Relaxed structures: Pmmn Cu3Al(100) on P213 PdGa(110)

3 cells of Cu3Al(100) on 2 of PdGa(110), with [010] along [001]; the film is strained by +2.5% and −4.1% in the plane and +0.3% along its normal. The learned potential PET-MAD placed the film on the substrate, for up to three pairs of terminations. DFT then relaxed up to 6 Å on each side of the interface, with the rest of the substrate held and the rest of the film rigid, and the same atoms of each slab alone.

The interface (18 Al, 54 Cu, 32 Ga and 32 Pd atoms), relaxed in r2SCAN+rVV10:
136
Lattice="4.8894 0 0 0 13.8294 0 0 0 38.4" pbc="T T F"
Ga 3.574 1.845 6.665
Ga 3.574 8.759 6.665
Ga 1.698 3.65 6.926
Ga 1.698 10.565 6.926
Pd 4.2 4.193 7.599
Ga 0.703 6.311 7.616
Pd 4.2 11.108 7.599
Ga 0.703 13.225 7.616
Pd 3.098 6.895 8.245
Pd 3.098 13.81 8.245
Pd 0.712 1.762 8.545
Pd 0.712 8.677 8.545
Ga 3.203 2.374 9.34
Ga 3.203 9.289 9.34
Pd 1.739 4.474 9.366
Pd 1.739 11.389 9.366
Ga 4.107 5.191 9.946
Ga 4.107 12.105 9.946
Ga 1.678 0.022 10.354
Ga 1.678 6.936 10.354
Pd 4.178 0.714 11.026
Ga 0.761 2.801 11.03
Pd 4.178 7.629 11.026
Ga 0.761 9.716 11.03
Pd 3.158 3.446 11.766
Pd 3.158 10.361 11.766
Pd 0.696 5.186 12.006
Pd 0.696 12.101 12.006
Pd 1.749 0.984 12.75
Ga 3.212 5.829 12.75
Pd 1.749 7.899 12.75
Ga 3.212 12.744 12.75
Ga 4.122 1.729 13.393
Ga 4.122 8.643 13.393
Ga 1.677 3.457 13.836
Ga 1.677 10.372 13.836
Ga 0.751 6.249 14.443
Pd 4.168 4.157 14.492
Pd 4.185 11.092 14.477
Ga 0.772 13.185 14.453
Pd 3.153 6.89 15.15
Pd 3.186 13.825 15.157
Pd 0.693 1.74 15.477
Pd 0.679 8.647 15.458
Ga 3.173 9.276 16.204
Pd 1.74 11.344 16.207
Ga 3.198 2.355 16.28
Pd 1.69 4.385 16.266
Ga 4.074 5.123 16.834
Ga 4.132 12.062 16.828
Ga 1.594 6.853 17.107
Ga 1.667 13.798 17.131
Pd 4.14 7.641 17.834
Pd 4.239 0.724 17.894
Ga 0.683 9.765 17.956
Ga 0.682 2.844 18.135
Pd 3.137 10.285 18.761
Pd 3.104 3.436 18.858
Pd 0.638 5.239 18.942
Pd 0.774 12.1 18.888
Pd 1.844 0.97 19.39
Ga 3.12 5.91 19.359
Pd 1.65 7.947 19.353
Ga 3.253 12.687 19.373
Cu 4.837 2.202 20.88
Cu 4.787 6.83 21.119
Cu 3.365 9.064 21.113
Cu 2.103 11.382 21.21
Cu 4.511 11.373 21.221
Al 0.806 13.565 21.173
Al 1.26 4.5 21.259
Cu 3.728 4.508 21.28
Al 0.906 9.207 21.297
Cu 2.448 2.366 21.364
Cu 3.284 0.057 21.455
Cu 2.34 6.806 21.495
Cu 1.07 1.288 23.166
Cu 4.781 3.552 23.29
Cu 4.607 8.191 23.282
Al 3.372 10.498 23.294
Cu 4.604 12.83 23.339
Cu 2.311 3.647 23.413
Cu 1.014 5.917 23.379
Al 3.497 5.888 23.397
Cu 2.156 8.257 23.406
Cu 0.93 10.565 23.374
Cu 2.153 12.802 23.361
Al 3.523 1.358 23.458
Cu 2.213 2.197 25.439
Cu 4.672 2.221 25.447
Cu 4.67 6.835 25.44
Al 0.97 9.129 25.446
Cu 3.429 9.118 25.427
Cu 2.196 11.425 25.448
Cu 4.628 11.434 25.425
Al 0.952 13.742 25.403
Al 1.013 4.508 25.453
Cu 3.468 4.487 25.457
Cu 2.237 6.816 25.453
Cu 3.398 13.708 25.466
Cu 0.992 1.332 27.531
Al 3.436 1.333 27.53
Cu 2.213 3.629 27.531
Cu 4.66 3.626 27.532
Cu 0.992 5.942 27.531
Al 3.436 5.942 27.53
Cu 2.213 8.238 27.531
Cu 4.66 8.236 27.532
Cu 0.992 10.552 27.531
Al 3.436 10.552 27.53
Cu 2.213 12.848 27.531
Cu 4.66 12.846 27.532
Cu 2.216 2.192 29.606
Cu 4.649 2.195 29.607
Al 0.984 4.494 29.611
Cu 3.431 4.508 29.6
Cu 2.216 6.801 29.606
Cu 4.649 6.805 29.607
Al 0.984 9.104 29.611
Cu 3.431 9.118 29.6
Cu 2.216 11.411 29.606
Cu 4.649 11.415 29.607
Al 0.984 13.714 29.611
Cu 3.431 13.727 29.6
Cu 0.996 1.317 31.687
Cu 2.22 3.622 31.678
Cu 4.666 3.623 31.682
Cu 0.996 5.927 31.687
Cu 2.22 8.232 31.678
Cu 4.666 8.233 31.682
Cu 0.996 10.537 31.687
Cu 2.22 12.842 31.678
Cu 4.666 12.842 31.682
Al 3.441 1.313 31.792
Al 3.441 5.923 31.792
Al 3.441 10.532 31.792

The strained slab of Pmmn Cu3Al(100) alone (18 Al and 54 Cu atoms), relaxed in r2SCAN+rVV10:
72
Lattice="4.8894 0 0 0 13.8294 0 0 0 24" pbc="T T F"
Al 1.004 4.526 6.684
Al 1.001 9.136 6.684
Al 1 13.746 6.684
Cu 2.226 2.211 6.804
Cu 4.668 2.211 6.803
Cu 3.449 4.513 6.788
Cu 2.228 6.821 6.803
Cu 4.669 6.82 6.804
Cu 3.446 9.123 6.788
Cu 2.224 11.43 6.804
Cu 4.665 11.43 6.803
Cu 3.445 13.732 6.787
Cu 1.004 1.303 8.892
Al 3.449 1.317 8.867
Cu 2.218 3.617 8.87
Cu 4.679 3.617 8.87
Cu 1.002 5.912 8.891
Al 3.447 5.927 8.868
Cu 2.215 8.227 8.87
Cu 4.675 8.227 8.87
Cu 1 10.521 8.891
Al 3.445 10.537 8.868
Cu 2.216 12.838 8.87
Cu 4.677 12.836 8.87
Cu 3.444 13.719 10.95
Cu 2.23 2.206 10.955
Cu 4.663 2.206 10.955
Al 1.002 4.502 10.963
Cu 3.447 4.5 10.95
Cu 2.23 6.816 10.955
Cu 4.663 6.815 10.955
Al 1 9.112 10.963
Cu 3.445 9.11 10.95
Cu 2.228 11.425 10.955
Cu 4.661 11.425 10.955
Al 1 13.721 10.963
Cu 1.001 1.334 13.039
Al 3.446 1.335 13.039
Cu 2.222 3.631 13.039
Cu 4.67 3.628 13.04
Cu 1.001 5.944 13.039
Al 3.446 5.945 13.039
Cu 2.222 8.24 13.039
Cu 4.67 8.238 13.04
Cu 1.001 10.554 13.039
Al 3.446 10.554 13.039
Cu 4.67 12.848 13.04
Cu 2.222 12.85 13.039
Cu 2.225 2.194 15.114
Cu 4.658 2.197 15.115
Al 0.994 4.496 15.119
Cu 3.44 4.51 15.108
Cu 2.225 6.804 15.114
Cu 4.658 6.807 15.115
Al 0.994 9.106 15.119
Cu 3.44 9.12 15.108
Cu 2.225 11.413 15.114
Cu 4.658 11.417 15.115
Al 0.994 13.716 15.119
Cu 3.44 13.729 15.108
Cu 1.005 1.32 17.195
Cu 2.229 3.624 17.186
Cu 4.675 3.625 17.19
Cu 1.005 5.929 17.195
Cu 2.229 8.234 17.186
Cu 4.675 8.235 17.19
Cu 1.005 10.539 17.195
Cu 2.229 12.844 17.186
Cu 4.675 12.844 17.19
Al 3.45 1.315 17.3
Al 3.45 5.925 17.3
Al 3.45 10.535 17.3

The interface (18 Al, 54 Cu, 32 Ga and 32 Pd atoms), relaxed in r2SCAN+rVV10:
136
Lattice="4.8894 0 0 0 13.8294 0 0 0 38.4" pbc="T T F"
Ga 1.809 3.571 6.62
Ga 1.809 10.486 6.62
Pd 4.25 4.178 7.256
Ga 0.708 6.335 7.251
Pd 4.25 11.092 7.256
Ga 0.708 13.249 7.251
Pd 3.14 6.857 7.93
Pd 3.14 13.772 7.93
Pd 0.76 1.762 8.147
Pd 0.76 8.677 8.147
Ga 3.251 2.327 8.755
Ga 3.251 9.242 8.755
Pd 1.747 4.475 9.007
Pd 1.747 11.389 9.007
Ga 4.132 5.168 9.569
Ga 4.132 12.082 9.569
Ga 1.679 0.036 9.956
Ga 1.679 6.951 9.956
Pd 4.185 0.719 10.626
Ga 0.773 2.796 10.603
Pd 4.185 7.634 10.626
Ga 0.773 9.71 10.603
Pd 3.172 3.437 11.33
Pd 3.172 10.352 11.33
Pd 0.725 5.189 11.655
Pd 0.725 12.104 11.655
Pd 1.749 0.984 12.329
Ga 3.212 5.829 12.329
Pd 1.749 7.899 12.329
Ga 3.212 12.744 12.329
Ga 4.122 1.729 12.971
Ga 4.122 8.643 12.971
Ga 1.677 3.457 13.414
Ga 1.677 10.372 13.414
Pd 4.193 4.202 14.057
Ga 0.768 6.272 14.057
Pd 4.193 11.116 14.057
Ga 0.768 13.187 14.057
Pd 3.151 13.815 14.735
Pd 3.16 6.899 14.757
Pd 0.708 1.748 15.046
Pd 0.712 8.656 15.053
Ga 3.193 2.391 15.728
Ga 3.2 9.293 15.749
Pd 1.754 4.457 15.8
Pd 1.742 11.363 15.804
Ga 4.15 12.056 16.445
Ga 4.161 5.137 16.466
Ga 1.685 6.875 16.819
Ga 1.65 13.789 16.787
Pd 4.16 0.69 17.307
Pd 4.197 7.609 17.357
Ga 0.772 2.881 17.559
Ga 0.755 9.809 17.565
Pd 3.158 3.486 18.314
Pd 3.118 10.442 18.301
Pd 0.754 5.22 18.615
Pd 0.692 12.158 18.663
Pd 1.754 1.045 19.114
Pd 1.799 7.955 19.132
Ga 3.252 5.815 19.2
Ga 3.191 12.779 19.158
Ga 4.204 1.554 19.532
Ga 4.232 8.587 19.561
Al 1.52 11.502 21.125
Cu 3.981 11.456 21.129
Cu 0.245 13.733 21.145
Cu 2.278 4.619 21.194
Cu 4.713 4.629 21.158
Al 1.05 6.827 21.204
Al 1.121 2.38 21.268
Cu 2.696 9.296 21.309
Cu 2.686 0.02 21.378
Cu 3.499 6.934 21.412
Cu 3.519 2.443 21.514
Cu 0.318 9.223 21.531
Cu 1.409 0.937 23.338
Cu 0.18 12.479 23.295
Al 3.871 0.912 23.428
Cu 0.033 3.271 23.384
Cu 2.432 3.283 23.44
Al 3.648 5.496 23.383
Cu 1.216 5.555 23.362
Cu 4.824 7.789 23.445
Cu 2.353 7.886 23.381
Cu 1.367 10.214 23.431
Al 3.798 10.165 23.381
Cu 2.612 12.442 23.356
Cu 3.78 11.589 25.448
Cu 0.101 0.026 25.471
Cu 2.554 0.045 25.46
Al 1.253 2.335 25.474
Cu 3.702 2.369 25.484
Cu 0.037 4.651 25.462
Cu 2.48 4.653 25.491
Al 1.259 6.96 25.49
Cu 3.693 6.952 25.478
Cu 0.106 9.261 25.473
Cu 2.564 9.262 25.48
Al 1.331 11.593 25.476
Cu 1.294 0.922 27.562
Al 3.738 0.921 27.562
Cu 0.073 3.237 27.563
Cu 2.515 3.235 27.562
Cu 1.294 5.532 27.562
Al 3.738 5.531 27.562
Cu 0.073 7.847 27.563
Cu 2.515 7.845 27.562
Cu 1.294 10.141 27.562
Al 3.738 10.141 27.562
Cu 0.073 12.457 27.563
Cu 2.515 12.455 27.562
Cu 0.061 0.059 29.639
Cu 2.518 0.062 29.637
Al 1.286 2.37 29.642
Cu 3.733 2.356 29.632
Cu 0.061 4.668 29.639
Cu 2.518 4.672 29.637
Al 1.286 6.979 29.642
Cu 3.733 6.966 29.632
Cu 0.061 9.278 29.639
Cu 2.518 9.282 29.637
Al 1.286 11.589 29.642
Cu 3.733 11.576 29.632
Cu 1.298 0.936 31.718
Cu 0.078 3.241 31.713
Cu 2.522 3.242 31.71
Cu 1.298 5.546 31.718
Cu 0.078 7.851 31.713
Cu 2.522 7.851 31.71
Cu 1.298 10.156 31.718
Cu 0.078 12.461 31.713
Cu 2.522 12.461 31.71
Al 3.743 0.941 31.823
Al 3.743 5.551 31.823
Al 3.743 10.161 31.823

The interface (18 Al, 54 Cu, 32 Ga and 32 Pd atoms), relaxed in r2SCAN+rVV10:
136
Lattice="4.8894 0 0 0 13.8294 0 0 0 38.4" pbc="T T F"
Ga 0.788 6.286 6.717
Ga 0.788 13.201 6.717
Pd 4.255 4.22 6.788
Pd 4.255 11.134 6.788
Pd 3.194 6.853 7.338
Pd 3.194 13.768 7.338
Pd 0.72 1.734 7.612
Pd 0.72 8.649 7.612
Ga 3.172 2.341 8.048
Ga 3.172 9.256 8.048
Pd 1.743 4.461 8.329
Pd 1.743 11.376 8.329
Ga 4.085 5.167 9.018
Ga 4.085 12.082 9.018
Ga 1.686 0.026 9.357
Ga 1.686 6.941 9.357
Pd 4.171 0.729 10.025
Ga 0.766 2.805 9.971
Pd 4.171 7.644 10.025
Ga 0.766 9.72 9.971
Pd 3.156 3.431 10.722
Pd 3.156 10.345 10.722
Pd 0.734 5.184 11.031
Pd 0.734 12.099 11.031
Pd 1.749 0.984 11.72
Ga 3.212 5.829 11.72
Pd 1.749 7.899 11.72
Ga 3.212 12.744 11.72
Ga 4.122 1.729 12.363
Ga 4.122 8.643 12.363
Ga 1.677 3.457 12.806
Ga 1.677 10.372 12.806
Pd 4.193 4.202 13.448
Ga 0.768 6.272 13.448
Pd 4.193 11.116 13.448
Ga 0.768 13.187 13.448
Pd 3.141 0 14.193
Pd 3.141 6.915 14.193
Pd 0.706 1.736 14.442
Pd 0.715 8.639 14.446
Ga 3.209 9.28 15.111
Pd 1.76 11.389 15.147
Ga 3.195 2.372 15.152
Pd 1.752 4.487 15.154
Ga 4.14 5.207 15.826
Ga 4.151 12.128 15.8
Ga 1.711 0.025 16.3
Ga 1.704 6.917 16.323
Ga 0.713 2.877 16.792
Ga 0.825 9.734 16.839
Pd 4.199 0.737 16.887
Pd 4.192 7.641 16.865
Pd 3.271 10.373 17.512
Pd 3.14 3.484 17.6
Pd 0.677 12.148 17.885
Pd 0.606 5.276 18
Pd 1.722 0.841 18.785
Pd 1.779 7.902 18.78
Ga 3.127 5.763 18.857
Ga 3.305 12.596 18.93
Ga 4.073 1.584 19.201
Ga 4.227 8.51 19.162
Ga 1.27 3.284 19.322
Ga 1.632 10.42 19.356
Cu 3.978 4.43 20.79
Cu 0.14 6.697 20.889
Cu 4.788 11.454 20.937
Al 1.16 13.716 21.113
Cu 2.623 2.236 21.152
Cu 2.611 6.849 21.175
Cu 3.611 13.746 21.176
Cu 0.188 2.209 21.294
Al 1.002 8.999 21.31
Cu 3.443 9.252 21.267
Cu 2.364 11.514 21.334
Al 1.539 4.601 21.404
Al 3.736 3.216 23.212
Cu 0.135 5.485 23.211
Cu 4.86 0.841 23.295
Cu 2.41 0.864 23.254
Cu 1.396 7.716 23.306
Al 3.852 7.772 23.255
Cu 4.885 10.129 23.256
Cu 1.205 12.395 23.304
Al 3.667 12.375 23.279
Cu 1.296 3.128 23.353
Cu 2.596 5.511 23.357
Cu 2.425 10.05 23.354
Cu 0.058 2.271 25.371
Cu 2.53 2.258 25.374
Al 1.312 4.587 25.384
Cu 3.765 4.587 25.367
Cu 0.075 6.858 25.357
Cu 2.528 6.894 25.405
Al 1.222 9.18 25.388
Cu 3.677 9.186 25.379
Cu 0.013 11.48 25.373
Cu 2.465 11.495 25.377
Al 1.25 13.815 25.383
Cu 3.691 13.802 25.371
Cu 0.056 0.858 27.466
Cu 2.498 0.856 27.465
Cu 1.277 3.152 27.465
Al 3.722 3.151 27.465
Cu 0.056 5.468 27.466
Cu 2.498 5.465 27.465
Cu 1.277 7.762 27.465
Al 3.722 7.761 27.465
Cu 0.056 10.077 27.466
Cu 2.498 10.075 27.465
Cu 1.277 12.372 27.465
Al 3.722 12.371 27.465
Cu 0.044 2.289 29.541
Cu 2.501 2.292 29.54
Al 1.269 4.6 29.545
Cu 3.716 4.586 29.534
Cu 0.044 6.899 29.541
Cu 2.501 6.902 29.54
Al 1.269 9.21 29.545
Cu 3.716 9.196 29.534
Cu 0.044 11.508 29.541
Cu 2.501 11.512 29.54
Al 1.269 13.819 29.545
Cu 3.716 13.806 29.534
Cu 0.061 0.861 31.616
Cu 2.505 0.862 31.613
Cu 1.281 3.167 31.621
Cu 0.061 5.471 31.616
Cu 2.505 5.472 31.613
Cu 1.281 7.776 31.621
Cu 0.061 10.081 31.616
Cu 2.505 10.082 31.613
Cu 1.281 12.386 31.621
Al 3.726 3.171 31.726
Al 3.726 7.781 31.726
Al 3.726 12.391 31.726
